Relaxed structures from a DFT study of As on Ga's site at the Ga core of the 30° Shockley partial in GaAs (F-43m)

They can include metastable forms and reference structures, such as a clean host or a free molecule. Learned potentials proposed many of the starting structures, and made any amorphous part.

The host alone in the perfect supercell (288 As and 288 Ga atoms), relaxed in r2SCAN:
576
Lattice="20.8284 -19.6372 0 20.8284 19.6372 0 0 0 16.0337" pbc="T T T"
As 20.828 -17.183 0
Ga 23.143 -16.364 0
As 16.2 -13.91 0
As 23.143 -13.91 0
Ga 18.514 -13.091 0
Ga 25.457 -13.091 0
As 11.571 -10.637 0
As 18.514 -10.637 0
As 25.457 -10.637 0
Ga 13.886 -9.819 0
Ga 20.828 -9.819 0
Ga 27.771 -9.819 0
As 13.886 -7.364 0
As 20.828 -7.364 0
As 27.771 -7.364 0
Ga 9.257 -6.546 0
Ga 16.2 -6.546 0
Ga 23.143 -6.546 0
Ga 30.085 -6.546 0
As 9.257 -4.091 0
As 16.2 -4.091 0
As 23.143 -4.091 0
As 30.085 -4.091 0
As 37.028 -4.091 0
Ga 4.628 -3.273 0
Ga 11.571 -3.273 0
Ga 18.514 -3.273 0
Ga 25.457 -3.273 0
Ga 32.4 -3.273 0
As 4.628 -0.818 0
As 11.571 -0.818 0
As 18.514 -0.818 0
As 25.457 -0.818 0
As 32.4 -0.818 0
As 39.342 -0.818 0
Ga 0 0 0
Ga 6.943 0 0
Ga 13.886 0 0
Ga 20.828 0 0
Ga 27.771 0 0
Ga 34.714 0 0
As 6.943 2.455 0
As 13.886 2.455 0
As 20.828 2.455 0
As 27.771 2.455 0
As 34.714 2.455 0
Ga 9.257 3.273 0
Ga 16.2 3.273 0
Ga 23.143 3.273 0
Ga 30.085 3.273 0
Ga 37.028 3.273 0
As 9.257 5.728 0
As 16.2 5.728 0
As 23.143 5.728 0
As 30.085 5.728 0
Ga 11.571 6.546 0
Ga 18.514 6.546 0
Ga 25.457 6.546 0
Ga 32.4 6.546 0
As 11.571 9 0
As 18.514 9 0
As 25.457 9 0
Ga 13.886 9.819 0
Ga 20.828 9.819 0
Ga 27.771 9.819 0
As 13.886 12.273 0
As 20.828 12.273 0
As 27.771 12.273 0
Ga 16.2 13.091 0
Ga 23.143 13.091 0
As 23.143 15.546 0
Ga 18.514 16.364 0
Ga 19.671 -16.364 2.004
As 19.671 -13.91 2.004
As 26.614 -13.91 2.004
Ga 15.043 -13.091 2.004
Ga 21.986 -13.091 2.004
As 15.043 -10.637 2.004
As 21.986 -10.637 2.004
As 28.928 -10.637 2.004
Ga 10.414 -9.819 2.004
Ga 17.357 -9.819 2.004
Ga 24.3 -9.819 2.004
As 10.414 -7.364 2.004
As 17.357 -7.364 2.004
As 24.3 -7.364 2.004
As 31.243 -7.364 2.004
Ga 12.729 -6.546 2.004
Ga 19.671 -6.546 2.004
Ga 26.614 -6.546 2.004
Ga 33.557 -6.546 2.004
As 5.786 -4.091 2.004
As 12.729 -4.091 2.004
As 19.671 -4.091 2.004
As 26.614 -4.091 2.004
As 33.557 -4.091 2.004
Ga 8.1 -3.273 2.004
Ga 15.043 -3.273 2.004
Ga 21.986 -3.273 2.004
Ga 28.928 -3.273 2.004
Ga 35.871 -3.273 2.004
As 1.157 -0.818 2.004
As 8.1 -0.818 2.004
As 15.043 -0.818 2.004
As 21.986 -0.818 2.004
As 28.928 -0.818 2.004
As 35.871 -0.818 2.004
Ga 3.471 0 2.004
Ga 10.414 0 2.004
Ga 17.357 0 2.004
Ga 24.3 0 2.004
Ga 31.243 0 2.004
Ga 38.185 0 2.004
As 3.471 2.455 2.004
As 10.414 2.455 2.004
As 17.357 2.455 2.004
As 24.3 2.455 2.004
As 31.243 2.455 2.004
As 38.185 2.455 2.004
Ga 5.786 3.273 2.004
Ga 12.729 3.273 2.004
Ga 19.671 3.273 2.004
Ga 26.614 3.273 2.004
Ga 33.557 3.273 2.004
As 12.729 5.728 2.004
As 19.671 5.728 2.004
As 26.614 5.728 2.004
As 33.557 5.728 2.004
Ga 8.1 6.546 2.004
Ga 15.043 6.546 2.004
Ga 21.986 6.546 2.004
Ga 28.928 6.546 2.004
As 15.043 9 2.004
As 21.986 9 2.004
As 28.928 9 2.004
Ga 10.414 9.819 2.004
Ga 17.357 9.819 2.004
Ga 24.3 9.819 2.004
As 17.357 12.273 2.004
As 24.3 12.273 2.004
Ga 19.671 13.091 2.004
Ga 26.614 13.091 2.004
As 19.671 15.546 2.004
Ga 21.986 16.364 2.004
As 20.828 -17.183 4.008
Ga 23.143 -16.364 4.008
As 16.2 -13.91 4.008
As 23.143 -13.91 4.008
Ga 18.514 -13.091 4.008
Ga 25.457 -13.091 4.008
As 11.571 -10.637 4.008
As 18.514 -10.637 4.008
As 25.457 -10.637 4.008
Ga 13.886 -9.819 4.008
Ga 20.828 -9.819 4.008
Ga 27.771 -9.819 4.008
As 13.886 -7.364 4.008
As 20.828 -7.364 4.008
As 27.771 -7.364 4.008
Ga 9.257 -6.546 4.008
Ga 16.2 -6.546 4.008
Ga 23.143 -6.546 4.008
Ga 30.085 -6.546 4.008
As 9.257 -4.091 4.008
As 16.2 -4.091 4.008
As 23.143 -4.091 4.008
As 30.085 -4.091 4.008
As 37.028 -4.091 4.008
Ga 4.628 -3.273 4.008
Ga 11.571 -3.273 4.008
Ga 18.514 -3.273 4.008
Ga 25.457 -3.273 4.008
Ga 32.4 -3.273 4.008
As 4.628 -0.818 4.008
As 11.571 -0.818 4.008
As 18.514 -0.818 4.008
As 25.457 -0.818 4.008
As 32.4 -0.818 4.008
As 39.342 -0.818 4.008
Ga 0 0 4.008
Ga 6.943 0 4.008
Ga 13.886 0 4.008
Ga 20.828 0 4.008
Ga 27.771 0 4.008
Ga 34.714 0 4.008
As 6.943 2.455 4.008
As 13.886 2.455 4.008
As 20.828 2.455 4.008
As 27.771 2.455 4.008
As 34.714 2.455 4.008
Ga 9.257 3.273 4.008
Ga 16.2 3.273 4.008
Ga 23.143 3.273 4.008
Ga 30.085 3.273 4.008
Ga 37.028 3.273 4.008
As 9.257 5.728 4.008
As 16.2 5.728 4.008
As 23.143 5.728 4.008
As 30.085 5.728 4.008
Ga 11.571 6.546 4.008
Ga 18.514 6.546 4.008
Ga 25.457 6.546 4.008
Ga 32.4 6.546 4.008
As 11.571 9 4.008
As 18.514 9 4.008
As 25.457 9 4.008
Ga 13.886 9.819 4.008
Ga 20.828 9.819 4.008
Ga 27.771 9.819 4.008
As 13.886 12.273 4.008
As 20.828 12.273 4.008
As 27.771 12.273 4.008
Ga 16.2 13.091 4.008
Ga 23.143 13.091 4.008
As 23.143 15.546 4.008
Ga 18.514 16.364 4.008
Ga 19.671 -16.364 6.013
As 19.671 -13.91 6.013
As 26.614 -13.91 6.013
Ga 15.043 -13.091 6.013
Ga 21.986 -13.091 6.013
As 15.043 -10.637 6.013
As 21.986 -10.637 6.013
As 28.928 -10.637 6.013
Ga 10.414 -9.819 6.013
Ga 17.357 -9.819 6.013
Ga 24.3 -9.819 6.013
As 10.414 -7.364 6.013
As 17.357 -7.364 6.013
As 24.3 -7.364 6.013
As 31.243 -7.364 6.013
Ga 12.729 -6.546 6.013
Ga 19.671 -6.546 6.013
Ga 26.614 -6.546 6.013
Ga 33.557 -6.546 6.013
As 5.786 -4.091 6.013
As 12.729 -4.091 6.013
As 19.671 -4.091 6.013
As 26.614 -4.091 6.013
As 33.557 -4.091 6.013
Ga 8.1 -3.273 6.013
Ga 15.043 -3.273 6.013
Ga 21.986 -3.273 6.013
Ga 28.928 -3.273 6.013
Ga 35.871 -3.273 6.013
As 1.157 -0.818 6.013
As 8.1 -0.818 6.013
As 15.043 -0.818 6.013
As 21.986 -0.818 6.013
As 28.928 -0.818 6.013
As 35.871 -0.818 6.013
Ga 3.471 0 6.013
Ga 10.414 0 6.013
Ga 17.357 0 6.013
Ga 24.3 0 6.013
Ga 31.243 0 6.013
Ga 38.185 0 6.013
As 3.471 2.455 6.013
As 10.414 2.455 6.013
As 17.357 2.455 6.013
As 24.3 2.455 6.013
As 31.243 2.455 6.013
As 38.185 2.455 6.013
Ga 5.786 3.273 6.013
Ga 12.729 3.273 6.013
Ga 19.671 3.273 6.013
Ga 26.614 3.273 6.013
Ga 33.557 3.273 6.013
As 12.729 5.728 6.013
As 19.671 5.728 6.013
As 26.614 5.728 6.013
As 33.557 5.728 6.013
Ga 8.1 6.546 6.013
Ga 15.043 6.546 6.013
Ga 21.986 6.546 6.013
Ga 28.928 6.546 6.013
As 15.043 9 6.013
As 21.986 9 6.013
As 28.928 9 6.013
Ga 10.414 9.819 6.013
Ga 17.357 9.819 6.013
Ga 24.3 9.819 6.013
As 17.357 12.273 6.013
As 24.3 12.273 6.013
Ga 19.671 13.091 6.013
Ga 26.614 13.091 6.013
As 19.671 15.546 6.013
Ga 21.986 16.364 6.013
As 20.828 -17.183 8.017
Ga 23.143 -16.364 8.017
As 16.2 -13.91 8.017
As 23.143 -13.91 8.017
Ga 18.514 -13.091 8.017
Ga 25.457 -13.091 8.017
As 11.571 -10.637 8.017
As 18.514 -10.637 8.017
As 25.457 -10.637 8.017
Ga 13.886 -9.819 8.017
Ga 20.828 -9.819 8.017
Ga 27.771 -9.819 8.017
As 13.886 -7.364 8.017
As 20.828 -7.364 8.017
As 27.771 -7.364 8.017
Ga 9.257 -6.546 8.017
Ga 16.2 -6.546 8.017
Ga 23.143 -6.546 8.017
Ga 30.085 -6.546 8.017
As 9.257 -4.091 8.017
As 16.2 -4.091 8.017
As 23.143 -4.091 8.017
As 30.085 -4.091 8.017
As 37.028 -4.091 8.017
Ga 4.628 -3.273 8.017
Ga 11.571 -3.273 8.017
Ga 18.514 -3.273 8.017
Ga 25.457 -3.273 8.017
Ga 32.4 -3.273 8.017
As 4.628 -0.818 8.017
As 11.571 -0.818 8.017
As 18.514 -0.818 8.017
As 25.457 -0.818 8.017
As 32.4 -0.818 8.017
As 39.342 -0.818 8.017
Ga 0 0 8.017
Ga 6.943 0 8.017
Ga 13.886 0 8.017
Ga 20.828 0 8.017
Ga 27.771 0 8.017
Ga 34.714 0 8.017
As 6.943 2.455 8.017
As 13.886 2.455 8.017
As 20.828 2.455 8.017
As 27.771 2.455 8.017
As 34.714 2.455 8.017
Ga 9.257 3.273 8.017
Ga 16.2 3.273 8.017
Ga 23.143 3.273 8.017
Ga 30.085 3.273 8.017
Ga 37.028 3.273 8.017
As 9.257 5.728 8.017
As 16.2 5.728 8.017
As 23.143 5.728 8.017
As 30.085 5.728 8.017
Ga 11.571 6.546 8.017
Ga 18.514 6.546 8.017
Ga 25.457 6.546 8.017
Ga 32.4 6.546 8.017
As 11.571 9 8.017
As 18.514 9 8.017
As 25.457 9 8.017
Ga 13.886 9.819 8.017
Ga 20.828 9.819 8.017
Ga 27.771 9.819 8.017
As 13.886 12.273 8.017
As 20.828 12.273 8.017
As 27.771 12.273 8.017
Ga 16.2 13.091 8.017
Ga 23.143 13.091 8.017
As 23.143 15.546 8.017
Ga 18.514 16.364 8.017
Ga 19.671 -16.364 10.021
As 19.671 -13.91 10.021
As 26.614 -13.91 10.021
Ga 15.043 -13.091 10.021
Ga 21.986 -13.091 10.021
As 15.043 -10.637 10.021
As 21.986 -10.637 10.021
As 28.928 -10.637 10.021
Ga 10.414 -9.819 10.021
Ga 17.357 -9.819 10.021
Ga 24.3 -9.819 10.021
As 10.414 -7.364 10.021
As 17.357 -7.364 10.021
As 24.3 -7.364 10.021
As 31.243 -7.364 10.021
Ga 12.729 -6.546 10.021
Ga 19.671 -6.546 10.021
Ga 26.614 -6.546 10.021
Ga 33.557 -6.546 10.021
As 5.786 -4.091 10.021
As 12.729 -4.091 10.021
As 19.671 -4.091 10.021
As 26.614 -4.091 10.021
As 33.557 -4.091 10.021
Ga 8.1 -3.273 10.021
Ga 15.043 -3.273 10.021
Ga 21.986 -3.273 10.021
Ga 28.928 -3.273 10.021
Ga 35.871 -3.273 10.021
As 1.157 -0.818 10.021
As 8.1 -0.818 10.021
As 15.043 -0.818 10.021
As 21.986 -0.818 10.021
As 28.928 -0.818 10.021
As 35.871 -0.818 10.021
Ga 3.471 0 10.021
Ga 10.414 0 10.021
Ga 17.357 0 10.021
Ga 24.3 0 10.021
Ga 31.243 0 10.021
Ga 38.185 0 10.021
As 3.471 2.455 10.021
As 10.414 2.455 10.021
As 17.357 2.455 10.021
As 24.3 2.455 10.021
As 31.243 2.455 10.021
As 38.185 2.455 10.021
Ga 5.786 3.273 10.021
Ga 12.729 3.273 10.021
Ga 19.671 3.273 10.021
Ga 26.614 3.273 10.021
Ga 33.557 3.273 10.021
As 12.729 5.728 10.021
As 19.671 5.728 10.021
As 26.614 5.728 10.021
As 33.557 5.728 10.021
Ga 8.1 6.546 10.021
Ga 15.043 6.546 10.021
Ga 21.986 6.546 10.021
Ga 28.928 6.546 10.021
As 15.043 9 10.021
As 21.986 9 10.021
As 28.928 9 10.021
Ga 10.414 9.819 10.021
Ga 17.357 9.819 10.021
Ga 24.3 9.819 10.021
As 17.357 12.273 10.021
As 24.3 12.273 10.021
Ga 19.671 13.091 10.021
Ga 26.614 13.091 10.021
As 19.671 15.546 10.021
Ga 21.986 16.364 10.021
As 20.828 -17.183 12.025
Ga 23.143 -16.364 12.025
As 16.2 -13.91 12.025
As 23.143 -13.91 12.025
Ga 18.514 -13.091 12.025
Ga 25.457 -13.091 12.025
As 11.571 -10.637 12.025
As 18.514 -10.637 12.025
As 25.457 -10.637 12.025
Ga 13.886 -9.819 12.025
Ga 20.828 -9.819 12.025
Ga 27.771 -9.819 12.025
As 13.886 -7.364 12.025
As 20.828 -7.364 12.025
As 27.771 -7.364 12.025
Ga 9.257 -6.546 12.025
Ga 16.2 -6.546 12.025
Ga 23.143 -6.546 12.025
Ga 30.085 -6.546 12.025
As 9.257 -4.091 12.025
As 16.2 -4.091 12.025
As 23.143 -4.091 12.025
As 30.085 -4.091 12.025
As 37.028 -4.091 12.025
Ga 4.628 -3.273 12.025
Ga 11.571 -3.273 12.025
Ga 18.514 -3.273 12.025
Ga 25.457 -3.273 12.025
Ga 32.4 -3.273 12.025
As 4.628 -0.818 12.025
As 11.571 -0.818 12.025
As 18.514 -0.818 12.025
As 25.457 -0.818 12.025
As 32.4 -0.818 12.025
As 39.342 -0.818 12.025
Ga 0 0 12.025
Ga 6.943 0 12.025
Ga 13.886 0 12.025
Ga 20.828 0 12.025
Ga 27.771 0 12.025
Ga 34.714 0 12.025
As 6.943 2.455 12.025
As 13.886 2.455 12.025
As 20.828 2.455 12.025
As 27.771 2.455 12.025
As 34.714 2.455 12.025
Ga 9.257 3.273 12.025
Ga 16.2 3.273 12.025
Ga 23.143 3.273 12.025
Ga 30.085 3.273 12.025
Ga 37.028 3.273 12.025
As 9.257 5.728 12.025
As 16.2 5.728 12.025
As 23.143 5.728 12.025
As 30.085 5.728 12.025
Ga 11.571 6.546 12.025
Ga 18.514 6.546 12.025
Ga 25.457 6.546 12.025
Ga 32.4 6.546 12.025
As 11.571 9 12.025
As 18.514 9 12.025
As 25.457 9 12.025
Ga 13.886 9.819 12.025
Ga 20.828 9.819 12.025
Ga 27.771 9.819 12.025
As 13.886 12.273 12.025
As 20.828 12.273 12.025
As 27.771 12.273 12.025
Ga 16.2 13.091 12.025
Ga 23.143 13.091 12.025
As 23.143 15.546 12.025
Ga 18.514 16.364 12.025
Ga 19.671 -16.364 14.03
As 19.671 -13.91 14.03
As 26.614 -13.91 14.03
Ga 15.043 -13.091 14.03
Ga 21.986 -13.091 14.03
As 15.043 -10.637 14.03
As 21.986 -10.637 14.03
As 28.928 -10.637 14.03
Ga 10.414 -9.819 14.03
Ga 17.357 -9.819 14.03
Ga 24.3 -9.819 14.03
As 10.414 -7.364 14.03
As 17.357 -7.364 14.03
As 24.3 -7.364 14.03
As 31.243 -7.364 14.03
Ga 12.729 -6.546 14.03
Ga 19.671 -6.546 14.03
Ga 26.614 -6.546 14.03
Ga 33.557 -6.546 14.03
As 5.786 -4.091 14.03
As 12.729 -4.091 14.03
As 19.671 -4.091 14.03
As 26.614 -4.091 14.03
As 33.557 -4.091 14.03
Ga 8.1 -3.273 14.03
Ga 15.043 -3.273 14.03
Ga 21.986 -3.273 14.03
Ga 28.928 -3.273 14.03
Ga 35.871 -3.273 14.03
As 1.157 -0.818 14.03
As 8.1 -0.818 14.03
As 15.043 -0.818 14.03
As 21.986 -0.818 14.03
As 28.928 -0.818 14.03
As 35.871 -0.818 14.03
Ga 3.471 0 14.03
Ga 10.414 0 14.03
Ga 17.357 0 14.03
Ga 24.3 0 14.03
Ga 31.243 0 14.03
Ga 38.185 0 14.03
As 3.471 2.455 14.03
As 10.414 2.455 14.03
As 17.357 2.455 14.03
As 24.3 2.455 14.03
As 31.243 2.455 14.03
As 38.185 2.455 14.03
Ga 5.786 3.273 14.03
Ga 12.729 3.273 14.03
Ga 19.671 3.273 14.03
Ga 26.614 3.273 14.03
Ga 33.557 3.273 14.03
As 12.729 5.728 14.03
As 19.671 5.728 14.03
As 26.614 5.728 14.03
As 33.557 5.728 14.03
Ga 8.1 6.546 14.03
Ga 15.043 6.546 14.03
Ga 21.986 6.546 14.03
Ga 28.928 6.546 14.03
As 15.043 9 14.03
As 21.986 9 14.03
As 28.928 9 14.03
Ga 10.414 9.819 14.03
Ga 17.357 9.819 14.03
Ga 24.3 9.819 14.03
As 17.357 12.273 14.03
As 24.3 12.273 14.03
Ga 19.671 13.091 14.03
Ga 26.614 13.091 14.03
As 19.671 15.546 14.03
Ga 21.986 16.364 14.03
